Relaxed structures from a DFT study of SiCl adsorbed on Si-terminated tetragonal WSi2(112)

They can include metastable forms and reference structures, such as a clean host or a free molecule. Learned potentials proposed many of the starting structures, and made any amorphous part.

A slab (ClSi61W24), relaxed in rev-vdW-DF2 with the first 48 atoms held:
86
Lattice="12.8777 0 0 -3.2607 9.6582 0 0 0 25" pbc="T T F"
Si 3.079 3.092 6
Si 9.518 3.092 6
Si -0.154 6.311 6
Si 6.285 6.311 6
Si 3.051 9.531 6
Si 9.49 9.531 6
Si 5.51 2.3 6.67
Si 11.949 2.3 6.67
Si 2.276 5.519 6.67
Si 8.715 5.519 6.67
Si -0.957 8.739 6.67
Si 5.482 8.739 6.67
W 1.479 1.485 7.322
W 7.918 1.485 7.322
W 4.685 4.705 7.322
W 11.124 4.705 7.322
W 1.451 7.924 7.322
W 7.89 7.924 7.322
Si 3.887 0.671 7.973
Si 10.326 0.671 7.973
Si 0.654 3.89 7.973
Si 7.093 3.89 7.973
Si 3.86 7.109 7.973
Si 10.299 7.109 7.973
Si 3.085 3.098 8.643
Si 9.524 3.098 8.643
Si -0.148 6.317 8.643
Si 6.29 6.317 8.643
Si 3.057 9.537 8.643
Si 9.496 9.537 8.643
W 5.493 2.283 9.294
W 11.932 2.283 9.294
W 2.26 5.503 9.294
W 8.699 5.503 9.294
W -0.973 8.722 9.294
W 5.465 8.722 9.294
Si 1.462 1.468 9.946
Si 7.901 1.468 9.946
Si 4.668 4.688 9.946
Si 11.107 4.688 9.946
Si 1.435 7.907 9.946
Si 7.874 7.907 9.946
Si 3.893 0.676 10.616
Si 10.332 0.676 10.616
Si 0.66 3.896 10.616
Si 7.099 3.896 10.616
Si 3.866 7.115 10.616
Si 10.304 7.115 10.616
W 3.069 3.094 11.279
W 9.522 3.09 11.286
W -0.157 6.305 11.266
W 6.299 6.298 11.335
W 3.043 9.532 11.265
W 9.484 9.529 11.277
Si 5.494 2.287 11.862
Si 11.94 2.289 11.882
Si 2.269 5.512 11.882
Si -0.962 8.743 11.875
Si 5.487 8.733 11.885
Si 8.701 5.513 11.984
Si 11.147 4.691 12.631
Si 1.454 1.453 12.749
Si 7.876 1.471 12.723
Si 1.406 7.899 12.743
Si 4.645 4.705 12.755
Si 7.903 7.917 12.761
W 3.905 0.695 13.176
W 10.359 0.711 13.185
W 0.673 3.926 13.19
W 7.11 3.873 13.213
W 10.364 7.144 13.175
W 3.855 7.157 13.166
Si 9.48 3.045 13.905
Si 3.032 3.112 13.893
Si -0.185 6.291 13.886
Si 6.157 6.473 13.929
Si 2.989 9.531 13.874
Si 9.486 9.486 13.897
Si 5.394 2.445 14.336
Si -0.745 2.22 14.389
Si 2.205 5.723 14.402
Si -0.888 8.773 14.384
Si 5.315 9.043 14.4
Si 9.315 5.35 14.613
Si 7.187 5.057 15.421
Cl 6.31 4.861 17.291

A slab (ClSi61W24), relaxed in rev-vdW-DF2 with the first 48 atoms held:
86
Lattice="12.8777 0 0 -3.2607 9.6582 0 0 0 25" pbc="T T F"
Si 3.079 3.092 6
Si 9.518 3.092 6
Si -0.154 6.311 6
Si 6.285 6.311 6
Si 3.051 9.531 6
Si 9.49 9.531 6
Si 5.51 2.3 6.67
Si 11.949 2.3 6.67
Si 2.276 5.519 6.67
Si 8.715 5.519 6.67
Si -0.957 8.739 6.67
Si 5.482 8.739 6.67
W 1.479 1.485 7.322
W 7.918 1.485 7.322
W 4.685 4.705 7.322
W 11.124 4.705 7.322
W 1.451 7.924 7.322
W 7.89 7.924 7.322
Si 3.887 0.671 7.973
Si 10.326 0.671 7.973
Si 0.654 3.89 7.973
Si 7.093 3.89 7.973
Si 3.86 7.109 7.973
Si 10.299 7.109 7.973
Si 3.085 3.098 8.643
Si 9.524 3.098 8.643
Si -0.148 6.317 8.643
Si 6.29 6.317 8.643
Si 3.057 9.537 8.643
Si 9.496 9.537 8.643
W 5.493 2.283 9.294
W 11.932 2.283 9.294
W 2.26 5.503 9.294
W 8.699 5.503 9.294
W -0.973 8.722 9.294
W 5.465 8.722 9.294
Si 1.462 1.468 9.946
Si 7.901 1.468 9.946
Si 4.668 4.688 9.946
Si 11.107 4.688 9.946
Si 1.435 7.907 9.946
Si 7.874 7.907 9.946
Si 3.893 0.676 10.616
Si 10.332 0.676 10.616
Si 0.66 3.896 10.616
Si 7.099 3.896 10.616
Si 3.866 7.115 10.616
Si 10.304 7.115 10.616
W 3.078 3.083 11.304
W 9.517 3.1 11.293
W -0.158 6.303 11.282
W 6.277 6.31 11.284
W 3.04 9.531 11.282
W 9.5 9.53 11.294
Si 5.498 2.303 11.894
Si 11.938 2.286 11.929
Si 2.258 5.523 11.898
Si 8.718 5.515 11.886
Si -0.958 8.716 11.895
Si 5.472 8.738 11.878
Si 1.503 1.434 12.528
Si 7.879 1.443 12.73
Si 4.694 4.704 12.715
Si 11.103 4.702 12.726
Si 7.85 7.897 12.729
Si 1.438 7.878 12.75
W 3.917 0.703 13.183
W 10.339 0.692 13.17
W 0.709 3.888 13.184
W 7.115 3.938 13.187
W 10.34 7.149 13.2
W 3.893 7.166 13.182
Si 3.122 3.067 13.919
Si 9.389 3.063 13.893
Si -0.131 6.217 13.919
Si 6.251 6.312 13.908
Si 3.036 9.499 13.906
Si 9.427 9.509 13.927
Si 5.743 2.212 14.419
Si 2.579 5.419 14.414
Si 8.64 5.75 14.396
Si -0.612 8.547 14.398
Si 5.575 8.785 14.394
Si 11.625 2.632 14.491
Si 0.946 1.909 14.904
Cl 1.635 1.726 16.868

A slab (ClSi61W24), relaxed in rev-vdW-DF2 with the first 48 atoms held:
86
Lattice="12.8777 0 0 -3.2607 9.6582 0 0 0 25" pbc="T T F"
Si 3.079 3.092 6
Si 9.518 3.092 6
Si -0.154 6.311 6
Si 6.285 6.311 6
Si 3.051 9.531 6
Si 9.49 9.531 6
Si 5.51 2.3 6.67
Si 11.949 2.3 6.67
Si 2.276 5.519 6.67
Si 8.715 5.519 6.67
Si -0.957 8.739 6.67
Si 5.482 8.739 6.67
W 1.479 1.485 7.322
W 7.918 1.485 7.322
W 4.685 4.705 7.322
W 11.124 4.705 7.322
W 1.451 7.924 7.322
W 7.89 7.924 7.322
Si 3.887 0.671 7.973
Si 10.326 0.671 7.973
Si 0.654 3.89 7.973
Si 7.093 3.89 7.973
Si 3.86 7.109 7.973
Si 10.299 7.109 7.973
Si 3.085 3.098 8.643
Si 9.524 3.098 8.643
Si -0.148 6.317 8.643
Si 6.29 6.317 8.643
Si 3.057 9.537 8.643
Si 9.496 9.537 8.643
W 5.493 2.283 9.294
W 11.932 2.283 9.294
W 2.26 5.503 9.294
W 8.699 5.503 9.294
W -0.973 8.722 9.294
W 5.465 8.722 9.294
Si 1.462 1.468 9.946
Si 7.901 1.468 9.946
Si 4.668 4.688 9.946
Si 11.107 4.688 9.946
Si 1.435 7.907 9.946
Si 7.874 7.907 9.946
Si 3.893 0.676 10.616
Si 10.332 0.676 10.616
Si 0.66 3.896 10.616
Si 7.099 3.896 10.616
Si 3.866 7.115 10.616
Si 10.304 7.115 10.616
W 3.075 3.084 11.283
W 9.511 3.09 11.284
W -0.145 6.311 11.293
W 6.274 6.311 11.283
W 3.05 9.523 11.305
W 9.489 9.538 11.294
Si 5.491 2.304 11.899
Si 11.952 2.295 11.887
Si 2.275 5.497 11.896
Si 8.705 5.519 11.879
Si -0.967 8.725 11.928
Si 5.47 8.741 11.894
Si 1.475 7.873 12.526
Si 1.459 1.482 12.726
Si 7.928 1.485 12.715
Si 11.084 4.677 12.727
Si 7.852 7.881 12.731
Si 4.671 4.659 12.751
W 3.941 0.669 13.183
W 10.349 0.72 13.189
W 0.695 3.931 13.2
W 7.127 3.947 13.183
W 3.889 7.141 13.183
W 10.312 7.131 13.17
Si 3.102 2.998 13.92
Si 9.487 3.091 13.908
Si -0.217 6.288 13.925
Si 6.269 6.276 13.908
Si 3.094 9.504 13.922
Si 9.364 9.503 13.893
Si 5.815 2.198 14.416
Si 11.88 2.524 14.398
Si 2.622 5.328 14.4
Si 8.821 5.553 14.394
Si 5.724 8.643 14.419
Si -1.277 9.068 14.488
Si 0.923 8.345 14.9
Cl 1.603 8.161 16.867

A slab (ClSi61W24), relaxed in rev-vdW-DF2 with the first 48 atoms held:
86
Lattice="12.8777 0 0 -3.2607 9.6582 0 0 0 25" pbc="T T F"
Si 3.079 3.092 6
Si 9.518 3.092 6
Si -0.154 6.311 6
Si 6.285 6.311 6
Si 3.051 9.531 6
Si 9.49 9.531 6
Si 5.51 2.3 6.67
Si 11.949 2.3 6.67
Si 2.276 5.519 6.67
Si 8.715 5.519 6.67
Si -0.957 8.739 6.67
Si 5.482 8.739 6.67
W 1.479 1.485 7.322
W 7.918 1.485 7.322
W 4.685 4.705 7.322
W 11.124 4.705 7.322
W 1.451 7.924 7.322
W 7.89 7.924 7.322
Si 3.887 0.671 7.973
Si 10.326 0.671 7.973
Si 0.654 3.89 7.973
Si 7.093 3.89 7.973
Si 3.86 7.109 7.973
Si 10.299 7.109 7.973
Si 3.085 3.098 8.643
Si 9.524 3.098 8.643
Si -0.148 6.317 8.643
Si 6.29 6.317 8.643
Si 3.057 9.537 8.643
Si 9.496 9.537 8.643
W 5.493 2.283 9.294
W 11.932 2.283 9.294
W 2.26 5.503 9.294
W 8.699 5.503 9.294
W -0.973 8.722 9.294
W 5.465 8.722 9.294
Si 1.462 1.468 9.946
Si 7.901 1.468 9.946
Si 4.668 4.688 9.946
Si 11.107 4.688 9.946
Si 1.435 7.907 9.946
Si 7.874 7.907 9.946
Si 3.893 0.676 10.616
Si 10.332 0.676 10.616
Si 0.66 3.896 10.616
Si 7.099 3.896 10.616
Si 3.866 7.115 10.616
Si 10.304 7.115 10.616
W 3.083 3.09 11.285
W 9.508 3.094 11.279
W -0.139 6.299 11.335
W 6.282 6.305 11.266
W 3.045 9.529 11.277
W 9.482 9.533 11.265
Si 5.5 2.289 11.882
Si 11.933 2.287 11.862
Si 8.708 5.512 11.881
Si -0.952 8.733 11.885
Si 5.477 8.744 11.875
Si 2.261 5.513 11.984
Si 4.708 4.691 12.629
Si 1.437 1.471 12.724
Si 7.892 1.452 12.749
Si 7.846 7.899 12.742
Si 11.083 4.705 12.754
Si 1.464 7.917 12.761
W 3.92 0.712 13.186
W 10.344 0.696 13.177
W 0.669 3.875 13.214
W 7.112 3.927 13.19
W 3.925 7.144 13.174
W 10.293 7.157 13.166
Si 3.038 3.046 13.905
Si 9.468 3.112 13.893
Si 6.255 6.291 13.884
Si -0.283 6.472 13.927
Si 3.048 9.482 13.898
Si 9.428 9.532 13.874
Si 11.825 2.453 14.335
Si 5.703 2.212 14.387
Si 8.647 5.72 14.403
Si 5.557 8.767 14.384
Si -1.125 9.042 14.399
Si 2.88 5.35 14.613
Si 0.751 5.063 15.421
Cl -0.122 4.88 17.294
